Relaxed structures: I4/m Ga2Te5(101) on F-43m ScPdSb(110)

2 cells of Ga2Te5(101) on 3 of ScPdSb(110), with [010] along [1-1-2]; the film is strained by +3.9% and −3.3% in the plane and −0.3% along its normal. The learned potential PET-MAD placed the film on the substrate, for up to three pairs of terminations. DFT then relaxed up to 6 Å on each side of the interface, with the rest of the substrate held and the rest of the film rigid, and the same atoms of each slab alone.

The interface (20 Ga, 30 Pd, 30 Sb, 30 Sc and 50 Te atoms), relaxed in r2SCAN+rVV10:
160
Lattice="4.4745 6.3279 0 -8.949 6.3279 0 0 0 60.48" pbc="T T F"
Sb -6.704 6.231 6.858
Sb -2.229 6.231 6.858
Sb 2.246 6.231 6.858
Pd 0.005 1.503 7.123
Sc -2.232 3.106 7.143
Pd -4.469 7.831 7.123
Pd 0.005 7.831 7.123
Sc -6.707 9.434 7.143
Sc -2.232 9.434 7.143
Sb -4.473 3.171 9.244
Sb 0.001 3.171 9.244
Sc -4.471 6.318 9.217
Sc 0.003 6.318 9.217
Sb -4.473 9.499 9.244
Sc -4.471 12.646 9.217
Pd -2.237 4.744 9.279
Pd 2.237 4.744 9.279
Pd -2.237 11.072 9.279
Pd 0 1.582 11.485
Sc -2.237 3.164 11.485
Sc 2.237 3.164 11.485
Sb -6.712 6.328 11.485
Sb -2.237 6.328 11.485
Sb 2.237 6.328 11.485
Pd -4.474 7.91 11.485
Pd 0 7.91 11.485
Sc -2.237 9.492 11.485
Sc 0 0 13.722
Sb -4.475 3.164 13.722
Sb 0 3.164 13.722
Pd -6.712 4.746 13.722
Pd -2.237 4.746 13.722
Pd 2.237 4.746 13.722
Sc -4.474 6.328 13.722
Sc 0 6.328 13.722
Sb -4.474 9.492 13.722
Pd 0 1.582 15.959
Sc -2.237 3.164 15.959
Sc 2.237 3.164 15.959
Sb -6.712 6.328 15.959
Sb -2.237 6.328 15.959
Sb 2.237 6.328 15.959
Pd -4.474 7.91 15.959
Pd 0 7.91 15.959
Sc -2.237 9.492 15.959
Sc 0 0 18.197
Sb -4.475 3.164 18.197
Sb 0 3.164 18.197
Pd -6.712 4.746 18.197
Pd -2.237 4.746 18.197
Pd 2.237 4.746 18.197
Sc -4.474 6.328 18.197
Sc 0 6.328 18.197
Sb -4.474 9.492 18.197
Pd 0 1.582 20.434
Sc -2.237 3.164 20.434
Sc 2.237 3.164 20.434
Sb -6.712 6.328 20.434
Sb -2.237 6.328 20.434
Sb 2.237 6.328 20.434
Pd -4.474 7.91 20.434
Pd 0 7.91 20.434
Sc -2.237 9.492 20.434
Sb 0.003 3.184 22.646
Pd 2.249 4.748 22.646
Pd -6.707 4.75 22.656
Pd -2.242 4.747 22.669
Sc -8.938 6.335 22.659
Sc -4.467 6.333 22.686
Sc -0.008 6.326 22.666
Sb -4.468 9.481 22.677
Sb -0.003 9.489 22.668
Sb 2.247 6.362 24.841
Pd 0.015 1.615 24.864
Sc -2.238 3.14 24.883
Sb -2.257 6.303 24.938
Sb -6.68 6.369 24.875
Pd -0.018 7.888 24.891
Sc -6.693 9.495 24.883
Sc -2.242 9.489 24.878
Pd -4.451 7.898 24.953
Pd -2.221 4.689 27.036
Pd -6.715 4.808 27.007
Pd 2.301 4.825 26.992
Sb -4.467 9.638 27.001
Sc 0.025 0.073 27.07
Sb 0.114 3.277 27.053
Sb -0.148 9.458 27.115
Sc 0.016 6.347 27.213
Sc -4.46 6.26 27.406
Te 2.365 6.979 28.895
Ga 0.352 1.894 29.316
Te -3.967 8.293 29.424
Ga -1.27 8.437 29.42
Te -7.04 5.978 29.505
Te -3.021 4.625 29.562
Te -0.556 5.827 30.086
Te -5.511 10.571 31.243
Te 1.067 2.79 31.768
Te -0.901 9.432 31.834
Ga -6.49 6.795 32.191
Ga 0.002 7.106 32.354
Te 2.705 6.703 32.574
Te -3.989 6.939 32.738
Te -7.429 5.617 34.406
Te -0.717 5.617 34.406
Ga -4.798 5.533 34.798
Ga 1.914 5.533 34.798
Te -3.652 3.156 35.093
Te -5.889 9.484 35.093
Te 0.632 1.7 36.105
Te -1.606 8.028 36.105
Te -4.035 6.572 37.1
Te 2.677 6.572 37.1
Ga -2.893 4.193 37.399
Ga -5.13 10.52 37.399
Te -0.257 4.108 37.785
Te -2.495 10.436 37.785
Te -3.645 2.941 39.602
Te -5.883 9.269 39.602
Ga -1.014 2.857 39.993
Ga -3.251 9.185 39.993
Te 0.132 0.48 40.288
Te -2.105 6.808 40.288
Te -4.533 5.352 41.3
Te 2.178 5.352 41.3
Te -0.251 3.897 42.296
Te -2.488 10.225 42.296
Ga 0.891 1.517 42.594
Ga -1.346 7.845 42.594
Te -5.422 7.76 42.981
Te 1.289 7.76 42.981
Te 0.139 0.265 44.798
Te -2.099 6.593 44.798
Ga -6.179 6.509 45.189
Ga 0.533 6.509 45.189
Te -5.033 4.132 45.484
Te 1.679 4.132 45.484
Te -0.749 2.677 46.496
Te -2.987 9.005 46.496
Te -5.416 7.549 47.491
Te 1.296 7.549 47.491
Ga -4.274 5.169 47.79
Ga 2.438 5.169 47.79
Te -1.638 5.084 48.177
Te -3.876 11.412 48.177
Te -4.893 3.916 50.04
Te 1.819 3.916 50.04
Ga -2.31 3.826 50.425
Ga -4.548 10.154 50.425
Te -1.192 1.426 50.581
Te -3.429 7.754 50.581
Te -5.884 6.508 51.925
Te 0.828 6.508 51.925
Ga 0.256 2.859 52.194
Ga -1.981 9.187 52.194
Te -1.455 4.772 52.756
Te -3.692 11.1 52.756
Te -6.72 8.554 53.661
Te -0.009 8.554 53.661

The strained slab of I4/m Ga2Te5(101) alone (20 Ga and 50 Te atoms), relaxed in r2SCAN+rVV10:
70
Lattice="4.4745 6.3279 0 -8.949 6.3279 0 0 0 38.4" pbc="T T F"
Te -2.38 2.119 6.833
Te -4.621 8.451 6.833
Te -7.647 5.907 7.742
Te -0.937 5.91 7.742
Ga -0.404 1.498 8.299
Ga -2.645 7.829 8.3
Te -3.219 4.168 8.573
Te -5.455 10.497 8.572
Te 1.046 2.927 9.915
Te -1.194 9.256 9.916
Ga -6.786 6.855 10.068
Ga -0.075 6.857 10.069
Te -4.202 6.746 10.444
Te 2.509 6.747 10.444
Te -7.457 5.591 12.312
Te -0.746 5.591 12.312
Ga -4.826 5.507 12.704
Ga 1.886 5.507 12.704
Te -3.68 3.13 12.999
Te -5.917 9.458 12.999
Te 0.604 1.675 14.011
Te -1.634 8.002 14.011
Te -4.063 6.547 15.006
Te 2.649 6.547 15.006
Ga -2.921 4.167 15.305
Ga -5.158 10.495 15.305
Te -0.286 4.082 15.691
Te -2.523 10.41 15.691
Te -3.674 2.915 17.508
Te -5.911 9.243 17.508
Ga -1.042 2.831 17.899
Ga -3.279 9.159 17.899
Te 0.104 0.455 18.194
Te -2.133 6.782 18.194
Te -4.561 5.327 19.206
Te 2.15 5.327 19.206
Te -0.279 3.871 20.202
Te -2.516 10.199 20.202
Ga 0.863 1.491 20.5
Ga -1.374 7.819 20.5
Te -5.451 7.734 20.887
Te 1.261 7.734 20.887
Te 0.111 0.239 22.703
Te -2.127 6.567 22.703
Ga -6.207 6.483 23.095
Ga 0.505 6.483 23.095
Te -5.061 4.107 23.39
Te 1.651 4.107 23.39
Te -0.777 2.651 24.402
Te -3.015 8.979 24.402
Te -5.444 7.523 25.397
Te 1.268 7.523 25.397
Ga -4.302 5.143 25.696
Ga 2.41 5.143 25.696
Te -1.667 5.059 26.082
Te -3.904 11.387 26.082
Te -4.921 3.891 27.946
Te 1.791 3.891 27.946
Ga -2.339 3.801 28.331
Ga -4.576 10.129 28.331
Te -1.22 1.401 28.487
Te -3.457 7.729 28.487
Te -5.912 6.482 29.831
Te 0.8 6.482 29.831
Ga 0.228 2.833 30.1
Ga -2.009 9.161 30.1
Te -1.483 4.746 30.662
Te -3.72 11.074 30.662
Te -6.749 8.528 31.567
Te -0.037 8.528 31.567
